Relaxed structures from a DFT study of randomly placed interstitial C atoms in Mo (Im-3m); 12.0 per 100 lattice sites

They can include metastable forms, forms that only their symmetry keeps from distorting, and reference structures, such as a clean host or a free molecule. Many lattices were held, and may come from another functional. Learned potentials proposed many of the starting structures, and made any amorphous part.

A periodic cell (24 C and 200 Mo atoms), relaxed in PBEsol with the lattice free:
224
Lattice="-3.2445 -6.3089 -12.6896 3.2528 -12.6261 6.3467 -14.5241 -1.5633 4.7328" pbc="T T T"
Mo -4.945 -7.893 -11.044
Mo -6.543 -9.464 -9.498
Mo -3.383 -9.513 -9.538
C -11.307 -7.857 -9.483
Mo -6.456 -6.348 -9.533
Mo -3.327 -6.303 -9.402
Mo -1.69 -14.19 -8.115
Mo -1.798 -11.068 -7.952
Mo -4.921 -11.075 -7.949
Mo -8.05 -10.994 -7.852
Mo -1.759 -8.264 -7.942
Mo -8.025 -7.905 -7.893
Mo -4.899 -7.941 -7.915
C -16.178 -7.789 -7.832
Mo -4.82 -4.768 -7.802
Mo -14.176 -7.765 -7.717
Mo -11.292 -10.99 -7.469
Mo -11.19 -7.97 -7.483
Mo -3.294 -15.812 -6.479
Mo -3.352 -12.64 -6.433
Mo -3.213 -6.35 -6.357
Mo -6.47 -15.792 -6.328
Mo -9.593 -12.573 -6.3
Mo -6.436 -12.63 -6.332
Mo -6.433 -9.5 -6.335
Mo -3.316 -9.537 -6.314
Mo -16.277 -9.385 -6.292
Mo -6.362 -6.377 -6.294
Mo -9.525 -6.293 -6.324
Mo -12.942 -12.524 -6.239
Mo -12.949 -9.454 -6.172
Mo -9.525 -9.459 -6.195
C -14.524 -6.332 -6.165
Mo -12.5 -6.322 -6.076
Mo -1.647 -14.337 -5.16
Mo -8.039 -17.36 -4.852
C -0.098 -15.766 -4.903
Mo -4.78 -14.281 -4.864
Mo -4.817 -17.373 -4.771
Mo -1.697 -17.337 -4.758
Mo -10.871 -14.201 -4.84
Mo -14.894 -14.065 -4.79
Mo -4.814 -11.076 -4.775
Mo -1.693 -11.079 -4.766
Mo -14.635 -11.037 -4.777
Mo -4.843 -7.968 -4.778
Mo -1.652 -7.992 -4.768
Mo -7.954 -4.765 -4.762
Mo -7.925 -14.174 -4.695
C -12.878 -14.114 -4.706
Mo -7.958 -11.114 -4.661
Mo -7.949 -7.9 -4.727
Mo -14.679 -7.817 -4.668
Mo -4.795 -4.73 -4.677
Mo -11.338 -10.929 -4.561
Mo -1.796 -4.709 -4.649
Mo -11.183 -7.945 -4.508
Mo -9.653 -18.999 -3.295
Mo -9.663 -15.905 -3.272
Mo -12.764 -15.752 -3.264
C -11.258 -17.365 -3.236
Mo -6.405 -15.902 -3.153
Mo -3.217 -15.749 -3.22
C -1.719 -14.163 -3.167
Mo -12.936 -12.703 -3.156
Mo -5.99 -12.738 -3.168
Mo -3.148 -12.669 -3.193
Mo -0.183 -12.64 -3.246
Mo -6.284 -9.502 -3.179
C -16.26 -7.851 -3.189
Mo -3.216 -6.706 -3.196
Mo -9.549 -6.32 -3.179
Mo -6.379 -6.34 -3.174
Mo -16.237 -5.886 -3.194
Mo -6.44 -3.127 -3.154
Mo -6.504 -18.974 -3.118
C -7.978 -12.662 -3.133
Mo -9.957 -12.532 -3.13
Mo -3.163 -9.614 -3.145
Mo -13.313 -9.526 -3.1
Mo 0.005 -9.504 -3.118
Mo -9.286 -9.448 -3.066
Mo -12.911 -6.3 -3.109
C -3.254 -4.728 -3.131
Mo -3.311 -2.75 -3.076
C -11.301 -9.447 -3.017
Mo -0.275 -15.658 -2.913
Mo -14.585 -17.387 -2.165
C -12.889 -14.257 -1.663
Mo -14.9 -14.156 -1.734
Mo -7.958 -14.248 -1.7
Mo -11.218 -4.801 -1.654
Mo -7.984 -4.722 -1.714
Mo -14.685 -4.629 -1.673
Mo -8.371 -17.404 -1.606
C -6.398 -17.443 -1.593
Mo -4.415 -17.41 -1.586
Mo -10.894 -14.271 -1.555
Mo -4.706 -14.32 -1.556
Mo -14.719 -7.871 -1.649
Mo -11.383 -7.883 -1.555
Mo -7.934 -7.867 -1.6
Mo -4.79 -7.899 -1.606
Mo -4.789 -4.696 -1.62
Mo -1.706 -4.71 -1.614
Mo -7.919 -11.161 -1.533
Mo -14.603 -11.106 -1.531
Mo -4.808 -11.061 -1.52
Mo -1.612 -11.066 -1.533
Mo -11.326 -10.931 -1.507
Mo -1.639 -7.93 -1.547
Mo -1.714 -1.552 -1.468
Mo -11.199 -17.394 -1.239
Mo -1.671 -14.151 -1.165
Mo -13.042 -15.818 -0.223
Mo -9.675 -3.18 -0.154
Mo -13.268 -18.897 -0.093
Mo -12.95 -12.741 -0.093
Mo 0.131 -9.434 -0.061
Mo -13.422 -6.248 -0.1
C -11.403 -6.169 -0.091
Mo -6.338 -6.188 -0.057
Mo -6.394 -3.1 -0.073
Mo -6.37 -15.954 -0.046
Mo -9.513 -15.775 0.038
Mo -6.372 -13.072 -0.031
Mo -9.638 -12.569 0.004
C -6.43 -11.092 0.009
Mo -13.054 -9.477 -0.01
Mo -3.233 -9.48 -0.025
Mo -6.356 -9.116 -0.019
Mo -9.4 -6.389 -0.014
Mo -3.224 -6.284 -0.014
Mo -0.077 -6.252 0.034
Mo -3.279 -3.109 0.032
Mo -0.114 -3.13 0.046
Mo -3.161 -15.811 0.114
Mo 0.031 -15.694 0.144
Mo -3.23 -12.614 0.051
Mo 0.055 -12.638 0.052
Mo -9.678 -9.385 0.053
Mo -7.997 -4.655 1.227
Mo -8.088 -1.585 1.208
Mo -11.162 -14.178 1.421
C 0.053 -7.831 1.44
Mo -11.706 -7.626 1.39
Mo -8.002 -14.217 1.55
Mo -4.87 -11.136 1.5
Mo -11.398 -11.033 1.544
Mo -7.986 -10.995 1.526
C -9.707 -7.775 1.541
Mo -11.396 -4.681 1.508
Mo -11.121 -17.37 1.604
Mo -4.76 -14.275 1.602
Mo -1.648 -10.996 1.612
Mo -1.92 -7.975 1.647
Mo -14.707 -7.874 1.574
Mo -4.81 -7.729 1.558
Mo -4.848 -4.667 1.574
Mo -1.716 -4.725 1.577
C -12.895 -3.165 1.562
Mo -4.857 -1.561 1.6
Mo -7.894 -17.353 1.668
Mo -1.648 -14.096 1.72
Mo -14.503 -4.621 1.667
Mo -7.718 -7.885 1.753
Mo 1.664 -14.12 1.921
Mo -12.843 -15.714 2.642
Mo 0.369 -9.381 2.9
Mo -9.615 -15.772 3.045
Mo -12.918 -12.97 3.041
Mo -10.036 -9.249 2.986
Mo -6.363 -15.809 3.096
Mo -9.668 -12.684 3.076
Mo -6.422 -12.674 3.11
C -12.921 -11.007 3.101
Mo -12.974 -9.023 3.143
Mo -0.107 -6.34 3.068
Mo -9.599 -6.178 3.103
Mo -3.244 -12.598 3.193
Mo -0.009 -12.472 3.172
C -8.082 -9.453 3.179
Mo -6.115 -9.501 3.21
Mo -3.567 -9.479 3.211
C -1.595 -9.497 3.176
Mo -3.302 -6.254 3.207
Mo -13.001 -6.094 3.196
Mo -6.433 -6.133 3.227
C -8.05 -4.67 3.229
Mo -9.563 -3.139 3.192
Mo -6.525 -3.098 3.196
Mo -12.822 -3.052 3.55
C -12.974 -15.743 4.648
Mo -11.332 -14.288 4.608
Mo -7.974 -14.239 4.608
Mo -4.81 -14.218 4.644
Mo -11.258 -11.084 4.589
Mo -8.141 -11.014 4.578
Mo 1.55 -11.055 4.661
Mo -1.657 -10.999 4.715
Mo -7.989 -7.856 4.731
Mo -1.658 -7.923 4.682
Mo -11.305 -7.63 4.683
Mo -1.657 -14.104 4.821
Mo -4.848 -11.138 4.785
Mo -4.804 -7.789 4.839
Mo -11.251 -4.623 4.81
Mo -9.651 -15.86 5.909
C -9.691 -11.028 6.06
Mo -9.664 -13.023 6.203
Mo -6.447 -12.683 6.208
Mo -12.49 -9.361 6.174
Mo -12.822 -12.689 6.257
Mo -3.211 -12.579 6.344
Mo 2.837 -12.63 6.345
Mo -6.342 -9.487 6.252
Mo -9.64 -9.042 6.287
Mo -13.003 -6.181 6.285
Mo -0.103 -12.596 6.356
Mo -8.071 -11.104 7.458
Mo -11.126 -11.148 7.664
Mo -8.043 -14.307 7.845
Mo -11.19 -14.237 7.976
Mo -9.475 -12.633 9.542

A periodic cell (24 C and 200 Mo atoms), relaxed in PBEsol with the lattice free:
224
Lattice="0.0163 -6.3635 -12.8395 -12.6309 -6.3691 3.2288 -6.3206 12.7623 -6.4294" pbc="T T T"
Mo -6.366 6.451 -18.817
Mo -7.902 4.882 -17.485
Mo -12.675 3.237 -16.378
Mo -6.182 3.625 -16.051
C -6.248 1.645 -16.042
Mo -12.52 0.185 -15.94
Mo -9.439 3.257 -15.914
Mo -6.35 6.501 -15.859
Mo -9.469 0.074 -15.652
Mo -7.879 -1.705 -14.574
Mo -4.622 1.664 -14.573
Mo -4.697 -1.591 -14.513
Mo -17.302 -1.494 -14.453
Mo -14.141 -1.448 -14.454
Mo -10.986 -1.891 -14.399
Mo -7.687 1.614 -14.434
Mo -14.156 1.748 -14.383
Mo -11.134 2.102 -14.388
C -12.745 3.424 -14.382
C -7.891 6.425 -14.357
C -11.106 0.109 -14.321
Mo -17.222 1.557 -14.337
Mo -7.897 4.454 -14.267
Mo -11.233 4.979 -14.298
Mo -15.712 -3.095 -13.238
Mo -9.481 -3.291 -12.974
Mo -6.369 -3.26 -12.981
Mo -3.522 -3.185 -12.883
Mo -6.207 -0.025 -12.938
Mo -3.093 -0.007 -12.887
Mo -6.317 6.452 -12.873
Mo -12.648 -6.005 -12.817
C -1.552 -3.183 -12.845
Mo -12.662 -3.065 -12.847
Mo -15.733 0.067 -12.807
Mo -12.612 0.077 -12.812
Mo -9.584 0.093 -12.791
Mo -5.834 3.205 -12.808
Mo -9.45 6.389 -12.837
Mo -3.247 -6.363 -12.745
C -7.812 3.051 -12.732
Mo -15.756 3.193 -12.696
Mo -9.798 3.297 -12.6
Mo -12.751 3.273 -12.375
Mo -7.888 -1.525 -11.733
Mo -7.943 -4.772 -11.463
Mo -7.884 8.005 -11.353
Mo -11.078 -7.96 -11.312
Mo -7.98 -7.948 -11.302
Mo -4.791 -4.756 -11.257
Mo -11.077 -4.706 -11.297
Mo -4.763 -1.581 -11.306
Mo -11.097 -1.542 -11.282
Mo -7.871 1.55 -11.325
Mo -4.641 1.48 -11.276
Mo -14.142 -8.032 -11.189
Mo -14.265 -4.727 -11.248
Mo -1.615 -4.649 -11.198
C -15.745 -3.142 -11.244
Mo -14.221 -1.582 -11.216
Mo -17.201 -1.518 -11.168
Mo -17.342 1.639 -11.186
Mo -7.719 4.701 -11.202
Mo -4.665 4.903 -11.172
Mo -14.245 1.584 -11.107
Mo -11.084 1.593 -11.095
Mo -11.093 4.848 -11.08
Mo -14.318 4.815 -11.046
Mo -4.673 -7.871 -10.79
Mo -6.457 -6.265 -10.016
Mo -9.387 -3.07 -10.019
Mo -6.385 -3.131 -9.784
Mo -6.325 9.641 -9.766
Mo -9.342 -9.597 -9.701
Mo -9.556 -6.368 -9.691
Mo -12.614 -3.109 -9.67
Mo -3.281 -3.128 -9.705
C -7.898 -1.563 -9.738
Mo -6.347 -0.154 -9.667
Mo -3.163 -0.063 -9.748
C -6.112 4.753 -9.716
Mo -9.372 6.315 -9.708
Mo -6.302 6.769 -9.665
Mo -12.205 -9.628 -9.605
Mo -12.543 -6.326 -9.616
Mo -12.608 0.013 -9.589
Mo -9.441 -0.019 -9.641
Mo -15.757 0.066 -9.56
Mo -6.255 2.736 -9.646
Mo -9.448 3.157 -9.553
Mo -3.156 3.207 -9.613
Mo -3.08 -6.255 -9.487
Mo -12.669 3.127 -9.484
Mo -15.788 3.216 -9.538
Mo -12.588 6.355 -9.492
Mo -15.629 -3.186 -9.252
Mo -7.921 -4.733 -8.313
Mo -1.628 -1.515 -8.169
C -9.388 4.725 -8.151
Mo -14.185 -8.005 -8.121
C -11.016 -6.331 -8.075
Mo -14.093 -4.812 -8.117
Mo -4.864 -4.763 -8.054
Mo -11.022 -4.358 -8.091
Mo -1.611 -4.356 -8.058
Mo -4.795 -1.636 -8.064
Mo -4.68 1.47 -8.095
Mo -7.418 4.727 -8.103
Mo -17.415 4.765 -8.067
Mo -10.899 8.076 -8.055
Mo -7.898 8.184 -8.051
C -9.446 9.634 -8.061
Mo -7.875 -7.88 -7.999
C -6.382 -6.289 -8.019
C -9.455 -3.052 -8.007
Mo -14.14 -1.513 -7.964
Mo -10.993 -1.511 -7.974
Mo -7.918 1.457 -8.039
Mo -14.204 1.625 -7.95
Mo -11.064 1.567 -7.957
Mo -17.324 1.676 -8.028
Mo -11.359 4.736 -7.97
Mo -14.259 4.776 -7.964
Mo -4.669 4.8 -8.045
Mo -10.879 -8.294 -7.943
Mo -7.955 -1.646 -7.728
Mo -9.362 6.372 -6.826
Mo -12.524 -6.406 -6.557
Mo -3.275 -3.161 -6.549
Mo -3.163 0.008 -6.517
Mo -6.287 2.771 -6.459
Mo -9.44 3.181 -6.521
Mo -6.277 6.779 -6.513
Mo -12.592 -9.521 -6.407
Mo -9.519 -6.283 -6.387
Mo -12.617 -3.123 -6.414
Mo -6.309 -0.117 -6.416
Mo -12.632 0.003 -6.391
Mo -15.756 0.108 -6.381
Mo -3.147 3.12 -6.426
Mo -12.619 3.16 -6.369
C -6.186 4.774 -6.417
Mo -15.794 6.352 -6.421
Mo -12.477 6.455 -6.355
C -7.963 -4.791 -6.303
Mo -6.39 -3.269 -6.328
Mo -9.497 0.018 -6.343
Mo -15.774 3.289 -6.342
Mo -6.359 9.714 -6.3
Mo -9.507 9.734 -6.068
Mo -6.481 -6.3 -6.006
Mo -9.442 -3.276 -5.996
Mo -14.227 -4.789 -5.25
Mo -1.65 -1.604 -4.996
Mo -4.792 -1.588 -4.938
Mo -4.734 4.742 -4.923
Mo -10.842 4.822 -4.851
Mo -7.812 4.813 -4.943
Mo -13.828 4.918 -4.855
Mo -11.08 -7.968 -4.792
Mo -11.137 -4.8 -4.757
Mo -4.745 -4.784 -4.796
Mo -14.259 -1.616 -4.85
Mo -11.06 -1.625 -4.756
Mo -7.945 1.539 -4.832
Mo -4.766 1.531 -4.818
Mo -14.152 1.58 -4.772
Mo -11.083 1.577 -4.776
Mo -17.329 1.729 -4.808
Mo -17.789 4.84 -4.778
C -15.807 4.825 -4.81
C -9.328 6.385 -4.82
Mo -10.904 7.923 -4.795
Mo -14.161 7.953 -4.818
Mo -4.764 8.005 -4.825
Mo -7.907 -1.59 -4.679
Mo -7.862 7.936 -4.696
Mo -1.762 1.607 -4.498
Mo -7.952 -4.791 -4.299
Mo -3.119 -3.201 -3.639
Mo -12.756 -6.387 -3.367
C -14.293 -4.824 -3.265
Mo -12.786 -3.318 -3.262
Mo -6.357 -0.038 -3.269
Mo -3.224 -0.025 -3.282
C -12.617 1.559 -3.253
Mo -6.333 3.05 -3.284
Mo -9.443 3.145 -3.303
Mo -15.783 3.282 -3.337
Mo -12.615 -9.504 -3.234
Mo -6.284 -3.17 -3.216
Mo -12.691 -0.416 -3.2
Mo -9.503 -0.073 -3.188
Mo -15.773 0.02 -3.221
Mo -3.258 3.171 -3.178
Mo -12.586 3.539 -3.217
Mo -6.279 6.023 -3.21
Mo -15.709 6.377 -3.234
Mo -9.554 -6.372 -3.069
Mo -9.562 -3.227 -2.986
Mo -4.651 -1.658 -1.929
Mo -11.425 -4.841 -1.67
Mo -11.088 1.501 -1.721
Mo -7.944 1.511 -1.708
Mo -4.791 1.517 -1.672
Mo -14.182 1.607 -1.724
Mo -7.907 -1.623 -1.589
Mo -1.684 -1.533 -1.572
C -9.466 -4.824 -1.495
Mo -14.249 -1.652 -1.452
Mo -11.137 -1.669 -1.51
Mo -7.489 -4.774 -1.446
Mo -1.631 1.558 -1.431
Mo -12.77 -6.528 -0.322
Mo -6.305 -0.07 -0.145
Mo -9.468 -3.294 0.018
Mo -6.21 -3.082 0.024
Mo -15.775 -0.003 -0.046
Mo -9.505 -0.032 -0.043
C -12.683 -1.616 0.052
C -4.75 -1.526 0.065
Mo -12.622 -3.575 0.154
C -12.794 -6.295 1.673
Mo -11.06 -4.933 1.701

A periodic cell (24 C and 200 Mo atoms), relaxed in PBEsol with the lattice free:
224
Lattice="0.0298 12.5389 6.4794 0.0113 6.2796 -12.9781 -15.9079 -0.0357 -0.0036" pbc="T T T"
C -9.491 7.8 -11.531
C -6.254 6.159 -11.36
Mo -4.742 7.738 -11.362
Mo -7.515 7.845 -11.39
Mo -11.463 7.943 -11.416
C -12.67 6.294 -11.283
Mo -1.548 7.845 -11.334
Mo -14.286 7.821 -11.085
Mo -9.527 9.407 -10.162
Mo -9.474 6.292 -9.892
Mo -3.539 9.361 -9.784
C -1.505 4.725 -9.726
Mo -3.171 6.192 -9.677
Mo -15.531 9.534 -9.738
Mo -6.384 9.545 -9.683
C -14.139 11.09 -9.725
Mo -6.332 12.532 -9.672
Mo -0.051 6.229 -9.633
C -1.578 9.302 -9.643
Mo -12.668 9.426 -9.569
Mo -6.387 6.235 -9.359
Mo -12.644 6.28 -9.279
C -11.173 12.525 -8.304
Mo -8.285 10.98 -8.181
Mo -11.146 14.499 -8.227
Mo -4.832 4.562 -8.084
Mo -10.636 7.667 -8.071
Mo -14.597 7.803 -8.06
Mo -1.685 7.828 -8.124
Mo -7.868 7.923 -8.106
Mo -4.789 7.899 -8.074
C -9.448 9.32 -8.116
Mo -1.552 10.999 -8.092
C -6.322 11.073 -8.079
Mo -7.978 14.13 -8.146
Mo -14.234 14.17 -8.065
Mo -14.275 4.646 -8.048
Mo -11.019 4.671 -8.039
Mo -11.101 10.576 -8.015
Mo -4.356 11.054 -8.045
Mo -4.687 14.095 -8.004
Mo -7.92 4.71 -7.93
C -12.609 7.924 -7.933
Mo -1.625 4.749 -7.724
Mo -14.227 11.044 -7.707
Mo -1.505 14.137 -7.724
Mo -9.637 12.657 -6.857
Mo -0.095 9.457 -6.773
C -6.236 4.705 -6.518
Mo -6.353 9.608 -6.496
Mo -12.584 12.535 -6.513
Mo -6.357 12.569 -6.521
Mo -9.528 15.738 -6.461
Mo -3.171 15.705 -6.464
Mo -9.556 3.132 -6.39
Mo -15.538 6.186 -6.39
Mo -12.638 6.331 -6.424
Mo -3.55 6.294 -6.449
C -1.601 6.389 -6.372
Mo -6.398 6.698 -6.381
Mo -12.669 9.322 -6.35
Mo -3.217 9.42 -6.402
Mo 0.007 12.513 -6.428
Mo -3.141 12.578 -6.357
Mo -6.384 15.635 -6.426
Mo -15.787 15.699 -6.394
Mo -9.49 6.213 -6.262
Mo -9.472 9.353 -6.074
Mo -12.739 15.65 -6.094
Mo -1.568 17.391 -5.252
Mo -14.346 4.583 -4.871
Mo -4.731 4.613 -4.883
Mo -11.475 4.656 -4.858
Mo -7.535 4.662 -4.858
Mo -1.616 4.753 -4.908
Mo -1.544 7.863 -4.873
C -9.517 12.543 -4.871
Mo -8.018 14.081 -4.924
Mo -7.891 17.274 -4.916
C -9.5 4.649 -4.787
Mo -4.741 7.935 -4.776
C 0.006 9.368 -4.804
Mo -14.347 10.806 -4.763
Mo -1.547 10.914 -4.796
Mo -11.054 11.008 -4.803
Mo -4.727 11.04 -4.829
Mo -7.966 11.052 -4.802
Mo -14.291 13.665 -4.79
Mo -1.533 14.027 -4.773
Mo -11.057 14.092 -4.788
Mo -4.774 14.158 -4.794
Mo -4.801 17.179 -4.765
Mo -11.116 17.3 -4.848
Mo -14.267 17.613 -4.785
Mo -14.324 7.846 -4.748
Mo -11.135 7.814 -4.726
Mo -7.912 7.882 -4.714
C -14.349 15.64 -4.729
Mo -0.066 3.119 -3.412
Mo -12.726 3.093 -3.297
Mo -9.517 3.131 -3.292
Mo -3.214 3.056 -3.32
Mo -3.222 6.263 -3.29
Mo -6.327 9.458 -3.312
Mo -12.662 12.463 -3.277
Mo -15.848 15.689 -3.277
Mo -2.794 15.675 -3.272
Mo -6.327 3.046 -3.25
Mo -15.869 6.249 -3.25
Mo -9.517 6.176 -3.244
Mo -12.736 6.256 -3.216
Mo -6.32 6.287 -3.194
Mo -12.675 9.366 -3.212
Mo -3.179 9.426 -3.199
Mo -6.346 12.541 -3.245
Mo -3.137 12.545 -3.217
Mo -0.02 12.516 -3.153
Mo -6.772 15.638 -3.201
C -4.786 15.631 -3.22
Mo -12.762 15.661 -3.176
Mo -9.618 15.719 -3.197
Mo -9.51 9.351 -3.116
Mo -9.527 12.534 -2.874
Mo -0.028 9.386 -2.83
Mo -14.417 1.605 -2.106
Mo -1.612 4.657 -2.035
Mo -14.323 4.684 -1.808
Mo -1.637 1.522 -1.741
Mo -11.054 1.615 -1.725
Mo -7.941 1.569 -1.717
Mo -4.786 1.567 -1.727
Mo -11.118 4.699 -1.685
Mo -7.886 4.679 -1.656
Mo -4.755 4.674 -1.689
Mo -4.744 7.806 -1.659
Mo -1.636 7.775 -1.719
Mo -4.736 10.998 -1.67
Mo -14.327 14.06 -1.669
Mo -4.718 14.075 -1.698
Mo -14.268 7.767 -1.608
Mo -11.096 7.795 -1.615
Mo -7.947 7.78 -1.634
Mo -14.305 10.91 -1.615
Mo -11.08 10.885 -1.63
Mo -7.926 10.932 -1.622
Mo -1.635 10.97 -1.572
Mo -11.104 14.141 -1.624
Mo -1.557 14.071 -1.561
Mo -7.974 14.044 -1.546
Mo -6.325 9.356 -0.382
Mo -12.693 12.496 -0.425
Mo -12.735 0.138 -0.303
C -1.603 0.122 -0.158
Mo -12.732 3.134 -0.187
Mo -9.56 0.038 -0.059
Mo -15.552 0.079 -0.136
C -14.257 1.712 -0.111
Mo -9.498 3.084 -0.109
Mo -3.168 3.147 -0.074
Mo -0.017 3.148 -0.084
Mo -6.309 3.16 -0.098
Mo -9.507 6.222 -0.073
Mo -3.162 6.169 -0.079
Mo -0.06 6.181 -0.113
Mo -12.68 6.258 -0.082
Mo -12.698 9.354 -0.126
Mo -3.191 9.37 -0.06
Mo -12.715 15.632 -0.076
C -1.619 4.656 -0.037
Mo -6.318 6.246 -0.033
Mo -9.509 9.361 -0.029
Mo 0.005 9.381 0.044
Mo -6.332 12.396 -0.027
Mo -3.173 12.479 0
Mo -0.009 12.504 -0.025
Mo -6.319 15.248 0.013
Mo -15.854 15.586 -0.043
Mo -3.141 15.577 0.017
Mo -9.498 12.495 0.083
Mo -14.251 4.738 1.242
Mo -1.608 7.801 1.255
Mo -11.13 4.708 1.467
Mo -7.899 4.726 1.531
Mo -14.314 7.794 1.475
Mo -11.07 7.844 1.503
Mo -14.293 10.98 1.535
Mo -11.119 10.986 1.535
C -12.706 12.49 1.527
Mo -14.258 13.998 1.457
Mo -4.777 4.738 1.552
Mo -7.874 7.836 1.579
Mo -4.805 7.841 1.591
C -6.341 9.347 1.611
Mo -7.896 10.878 1.594
Mo -4.789 10.856 1.609
Mo -1.598 10.937 1.585
Mo -11.162 14.036 1.574
Mo -7.943 13.998 1.644
Mo -4.718 13.967 1.61
Mo -1.573 14.072 1.564
Mo -1.609 4.607 1.944
Mo -12.762 9.319 2.844
Mo -9.624 6.275 3.101
Mo -6.349 12.464 3.142
Mo -0.022 12.47 3.129
Mo -12.685 6.254 3.22
Mo -3.125 6.35 3.205
Mo -0.032 9.32 3.203
Mo -9.507 9.407 3.167
Mo -9.519 12.518 3.234
Mo -3.181 12.459 3.181
Mo -15.834 6.29 3.254
C -1.543 7.819 3.259
Mo -3.086 9.337 3.256
Mo -12.677 12.482 3.469
Mo -6.316 9.314 3.597
Mo -14.341 10.856 4.754
Mo -8.002 10.944 4.821
Mo -4.739 10.903 4.825
Mo -1.551 10.992 4.804
C -12.784 9.498 4.871
Mo -11.131 10.971 4.877
Mo -6.409 12.482 6.086
Mo -3.525 12.558 6.402
